Relaxed structures from a DFT study of InP (F-43m); under a constant hydrostatic pressure of 8 GPa, in tension along [100]

They can include metastable forms, forms that only their symmetry keeps from distorting, and reference structures, such as a clean host or a free molecule. Many lattices were held, and may come from another functional.

The crystal (InP), relaxed in r2SCAN with its tensile strain held at 1% and its other strains free, under a hydrostatic pressure of 8 GPa:
{"group": "I-4m2", "cell": {"a": 4.03, "c": 5.779}, "sites": [["In", "2a", 0, 0, 0], ["P", "2d", 0, 0.5, 0.75]]}

The crystal (InP), relaxed in r2SCAN with its tensile strain held at 2.5% and its other strains free, under a hydrostatic pressure of 8 GPa:
{"group": "I-4m2", "cell": {"a": 4.006, "c": 5.865}, "sites": [["In", "2a", 0, 0, 0], ["P", "2d", 0, 0.5, 0.75]]}

The crystal (InP), relaxed in r2SCAN with its tensile strain held at 5% and its other strains free, under a hydrostatic pressure of 8 GPa:
{"group": "I-4m2", "cell": {"a": 3.967, "c": 6.008}, "sites": [["In", "2a", 0, 0, 0], ["P", "2d", 0, 0.5, 0.75]]}

The crystal (InP), relaxed in r2SCAN with its tensile strain held at 7.5% and its other strains free, under a hydrostatic pressure of 8 GPa:
{"group": "I-4m2", "cell": {"a": 3.931, "c": 6.151}, "sites": [["In", "2a", 0, 0, 0], ["P", "2d", 0, 0.5, 0.75]]}

The crystal (InP), relaxed in r2SCAN with its tensile strain held at 10% and its other strains free, under a hydrostatic pressure of 8 GPa:
{"group": "I-4m2", "cell": {"a": 3.896, "c": 6.294}, "sites": [["In", "2a", 0, 0, 0], ["P", "2d", 0, 0.5, 0.75]]}

The crystal (InP), relaxed in r2SCAN with its tensile strain held at 12.5% and its other strains free, under a hydrostatic pressure of 8 GPa:
{"group": "I-4m2", "cell": {"a": 3.864, "c": 6.437}, "sites": [["In", "2a", 0, 0, 0], ["P", "2d", 0, 0.5, 0.75]]}

The crystal (InP), relaxed in r2SCAN with its tensile strain held at 15% and its other strains free, under a hydrostatic pressure of 8 GPa:
{"group": "I-4m2", "cell": {"a": 3.834, "c": 6.581}, "sites": [["In", "2a", 0, 0, 0], ["P", "2d", 0, 0.5, 0.75]]}

The crystal (InP), relaxed in r2SCAN with its tensile strain held at 17.5% and its other strains free, under a hydrostatic pressure of 8 GPa:
{"group": "I-4m2", "cell": {"a": 3.806, "c": 6.724}, "sites": [["In", "2a", 0, 0, 0], ["P", "2d", 0, 0.5, 0.75]]}

The crystal (InP), relaxed in r2SCAN with its tensile strain held at 20% and its other strains free, under a hydrostatic pressure of 8 GPa:
{"group": "I-4m2", "cell": {"a": 3.781, "c": 6.867}, "sites": [["In", "2a", 0, 0, 0], ["P", "2d", 0, 0.5, 0.75]]}

The crystal (InP), relaxed in r2SCAN with its tensile strain held at 22.5% and its other strains free, under a hydrostatic pressure of 8 GPa:
{"group": "I-4m2", "cell": {"a": 3.757, "c": 7.01}, "sites": [["In", "2a", 0, 0, 0], ["P", "2d", 0, 0.5, 0.75]]}

The crystal (InP), relaxed in r2SCAN with its tensile strain held at 25% and its other strains free, under a hydrostatic pressure of 8 GPa:
{"group": "I-4m2", "cell": {"a": 3.735, "c": 7.153}, "sites": [["In", "2a", 0, 0, 0], ["P", "2d", 0, 0.5, 0.75]]}

The crystal (InP), relaxed in r2SCAN with its tensile strain held at 27.5% and its other strains free, under a hydrostatic pressure of 8 GPa:
{"group": "I-4m2", "cell": {"a": 3.709, "c": 7.296}, "sites": [["In", "2a", 0, 0, 0], ["P", "2d", 0, 0.5, 0.75]]}

The crystal (InP), relaxed in r2SCAN with its tensile strain held at 30% and its other strains free, under a hydrostatic pressure of 8 GPa:
{"group": "I-4m2", "cell": {"a": 3.676, "c": 7.439}, "sites": [["In", "2a", 0, 0, 0], ["P", "2d", 0, 0.5, 0.75]]}

The crystal (InP), relaxed in r2SCAN with its tensile strain held at 35% and its other strains free, under a hydrostatic pressure of 8 GPa:
{"group": "I-4m2", "cell": {"a": 3.588, "c": 7.725}, "sites": [["In", "2a", 0, 0, 0], ["P", "2d", 0, 0.5, 0.75]]}

The crystal (InP), relaxed in r2SCAN with its tensile strain held at 33.75% and its other strains free, under a hydrostatic pressure of 8 GPa:
{"group": "I-4m2", "cell": {"a": 3.617, "c": 7.653}, "sites": [["In", "2a", 0, 0, 0], ["P", "2d", 0, 0.5, 0.75]]}

The crystal (InP), relaxed in r2SCAN with its tensile strain held at 32.5% and its other strains free, under a hydrostatic pressure of 8 GPa:
{"group": "I-4m2", "cell": {"a": 3.637, "c": 7.582}, "sites": [["In", "2a", 0, 0, 0], ["P", "2d", 0, 0.5, 0.75]]}

The crystal (InP), relaxed in PBEsol with its tensile strain held at 1% and its other strains free, under a hydrostatic pressure of 8 GPa:
{"group": "I-4m2", "cell": {"a": 4.009, "c": 5.75}, "sites": [["In", "2a", 0, 0, 0], ["P", "2d", 0, 0.5, 0.75]]}

The crystal (InP), relaxed in PBEsol with its tensile strain held at 2.5% and its other strains free, under a hydrostatic pressure of 8 GPa:
{"group": "I-4m2", "cell": {"a": 3.985, "c": 5.836}, "sites": [["In", "2a", 0, 0, 0], ["P", "2d", 0, 0.5, 0.75]]}

The crystal (InP), relaxed in PBEsol with its tensile strain held at 5% and its other strains free, under a hydrostatic pressure of 8 GPa:
{"group": "I-4m2", "cell": {"a": 3.945, "c": 5.978}, "sites": [["In", "2a", 0, 0, 0], ["P", "2d", 0, 0.5, 0.75]]}

The crystal (InP), relaxed in PBEsol with its tensile strain held at 7.5% and its other strains free, under a hydrostatic pressure of 8 GPa:
{"group": "I-4m2", "cell": {"a": 3.908, "c": 6.12}, "sites": [["In", "2a", 0, 0, 0], ["P", "2d", 0, 0.5, 0.75]]}

The crystal (InP), relaxed in PBEsol with its tensile strain held at 10% and its other strains free, under a hydrostatic pressure of 8 GPa:
{"group": "I-4m2", "cell": {"a": 3.873, "c": 6.262}, "sites": [["In", "2a", 0, 0, 0], ["P", "2d", 0, 0.5, 0.75]]}

The crystal (InP), relaxed in PBEsol with its tensile strain held at 12.5% and its other strains free, under a hydrostatic pressure of 8 GPa:
{"group": "I-4m2", "cell": {"a": 3.84, "c": 6.405}, "sites": [["In", "2a", 0, 0, 0], ["P", "2d", 0, 0.5, 0.75]]}

The crystal (InP), relaxed in PBEsol with its tensile strain held at 15% and its other strains free, under a hydrostatic pressure of 8 GPa:
{"group": "I-4m2", "cell": {"a": 3.808, "c": 6.547}, "sites": [["In", "2a", 0, 0, 0], ["P", "2d", 0, 0.5, 0.75]]}

The crystal (InP), relaxed in PBEsol with its tensile strain held at 17.5% and its other strains free, under a hydrostatic pressure of 8 GPa:
{"group": "I-4m2", "cell": {"a": 3.779, "c": 6.689}, "sites": [["In", "2a", 0, 0, 0], ["P", "2d", 0, 0.5, 0.75]]}

The crystal (InP), relaxed in PBEsol with its tensile strain held at 20% and its other strains free, under a hydrostatic pressure of 8 GPa:
{"group": "I-4m2", "cell": {"a": 3.752, "c": 6.832}, "sites": [["In", "2a", 0, 0, 0], ["P", "2d", 0, 0.5, 0.75]]}

The crystal (InP), relaxed in PBEsol with its tensile strain held at 22.5% and its other strains free, under a hydrostatic pressure of 8 GPa:
{"group": "I-4m2", "cell": {"a": 3.725, "c": 6.974}, "sites": [["In", "2a", 0, 0, 0], ["P", "2d", 0, 0.5, 0.75]]}

The crystal (InP), relaxed in PBEsol with its tensile strain held at 25% and its other strains free, under a hydrostatic pressure of 8 GPa:
{"group": "I-4m2", "cell": {"a": 3.692, "c": 7.116}, "sites": [["In", "2a", 0, 0, 0], ["P", "2d", 0, 0.5, 0.75]]}

The crystal (InP), relaxed in PBEsol with its tensile strain held at 27.5% and its other strains free, under a hydrostatic pressure of 8 GPa:
{"group": "I-4m2", "cell": {"a": 3.655, "c": 7.259}, "sites": [["In", "2a", 0, 0, 0], ["P", "2d", 0, 0.5, 0.75]]}

The crystal (InP), relaxed in PBEsol with its tensile strain held at 30% and its other strains free, under a hydrostatic pressure of 8 GPa:
{"group": "I-4m2", "cell": {"a": 3.614, "c": 7.401}, "sites": [["In", "2a", 0, 0, 0], ["P", "2d", 0, 0.5, 0.75]]}

The crystal (InP), relaxed in PBEsol with its tensile strain held at 32.5% and its other strains free, under a hydrostatic pressure of 8 GPa:
{"group": "I-4m2", "cell": {"a": 3.557, "c": 7.543}, "sites": [["In", "2a", 0, 0, 0], ["P", "2d", 0, 0.5, 0.75]]}

The crystal (InP), relaxed in PBEsol with its tensile strain held at 28.75% and its other strains free, under a hydrostatic pressure of 8 GPa:
{"group": "I-4m2", "cell": {"a": 3.637, "c": 7.33}, "sites": [["In", "2a", 0, 0, 0], ["P", "2d", 0, 0.5, 0.75]]}

The crystal (InP), relaxed in RPBE with its tensile strain held at 1% and its other strains free, under a hydrostatic pressure of 8 GPa:
{"group": "I-4m2", "cell": {"a": 4.081, "c": 5.852}, "sites": [["In", "2a", 0, 0, 0], ["P", "2d", 0, 0.5, 0.75]]}

The crystal (InP), relaxed in RPBE with its tensile strain held at 2.5% and its other strains free, under a hydrostatic pressure of 8 GPa:
{"group": "I-4m2", "cell": {"a": 4.057, "c": 5.939}, "sites": [["In", "2a", 0, 0, 0], ["P", "2d", 0, 0.5, 0.75]]}

The crystal (InP), relaxed in RPBE with its tensile strain held at 5% and its other strains free, under a hydrostatic pressure of 8 GPa:
{"group": "I-4m2", "cell": {"a": 4.018, "c": 6.084}, "sites": [["In", "2a", 0, 0, 0], ["P", "2d", 0, 0.5, 0.75]]}

The crystal (InP), relaxed in RPBE with its tensile strain held at 7.5% and its other strains free, under a hydrostatic pressure of 8 GPa:
{"group": "I-4m2", "cell": {"a": 3.982, "c": 6.229}, "sites": [["In", "2a", 0, 0, 0], ["P", "2d", 0, 0.5, 0.75]]}

The crystal (InP), relaxed in RPBE with its tensile strain held at 10% and its other strains free, under a hydrostatic pressure of 8 GPa:
{"group": "I-4m2", "cell": {"a": 3.947, "c": 6.374}, "sites": [["In", "2a", 0, 0, 0], ["P", "2d", 0, 0.5, 0.75]]}

The crystal (InP), relaxed in RPBE with its tensile strain held at 12.5% and its other strains free, under a hydrostatic pressure of 8 GPa:
{"group": "I-4m2", "cell": {"a": 3.915, "c": 6.519}, "sites": [["In", "2a", 0, 0, 0], ["P", "2d", 0, 0.5, 0.75]]}

The crystal (InP), relaxed in RPBE with its tensile strain held at 15% and its other strains free, under a hydrostatic pressure of 8 GPa:
{"group": "I-4m2", "cell": {"a": 3.885, "c": 6.663}, "sites": [["In", "2a", 0, 0, 0], ["P", "2d", 0, 0.5, 0.75]]}

The crystal (InP), relaxed in RPBE with its tensile strain held at 17.5% and its other strains free, under a hydrostatic pressure of 8 GPa:
{"group": "I-4m2", "cell": {"a": 3.857, "c": 6.808}, "sites": [["In", "2a", 0, 0, 0], ["P", "2d", 0, 0.5, 0.75]]}

The crystal (InP), relaxed in RPBE with its tensile strain held at 20% and its other strains free, under a hydrostatic pressure of 8 GPa:
{"group": "I-4m2", "cell": {"a": 3.832, "c": 6.953}, "sites": [["In", "2a", 0, 0, 0], ["P", "2d", 0, 0.5, 0.75]]}

The crystal (InP), relaxed in RPBE with its tensile strain held at 22.5% and its other strains free, under a hydrostatic pressure of 8 GPa:
{"group": "I-4m2", "cell": {"a": 3.807, "c": 7.098}, "sites": [["In", "2a", 0, 0, 0], ["P", "2d", 0, 0.5, 0.75]]}

The crystal (InP), relaxed in RPBE with its tensile strain held at 25% and its other strains free, under a hydrostatic pressure of 8 GPa:
{"group": "I-4m2", "cell": {"a": 3.782, "c": 7.243}, "sites": [["In", "2a", 0, 0, 0], ["P", "2d", 0, 0.5, 0.75]]}

The crystal (InP), relaxed in RPBE with its tensile strain held at 27.5% and its other strains free, under a hydrostatic pressure of 8 GPa:
{"group": "I-4m2", "cell": {"a": 3.752, "c": 7.388}, "sites": [["In", "2a", 0, 0, 0], ["P", "2d", 0, 0.5, 0.75]]}

The crystal (InP), relaxed in RPBE with its tensile strain held at 32.5% and its other strains free, under a hydrostatic pressure of 8 GPa:
{"group": "I-4m2", "cell": {"a": 3.673, "c": 7.677}, "sites": [["In", "2a", 0, 0, 0], ["P", "2d", 0, 0.5, 0.75]]}

The crystal (InP), relaxed in RPBE with its tensile strain held at 35% and its other strains free, under a hydrostatic pressure of 8 GPa:
{"group": "I-4m2", "cell": {"a": 3.609, "c": 7.822}, "sites": [["In", "2a", 0, 0, 0], ["P", "2d", 0, 0.5, 0.75]]}

The crystal (InP), relaxed in RPBE with its tensile strain held at 30% and its other strains free, under a hydrostatic pressure of 8 GPa:
{"group": "I-4m2", "cell": {"a": 3.715, "c": 7.533}, "sites": [["In", "2a", 0, 0, 0], ["P", "2d", 0, 0.5, 0.75]]}
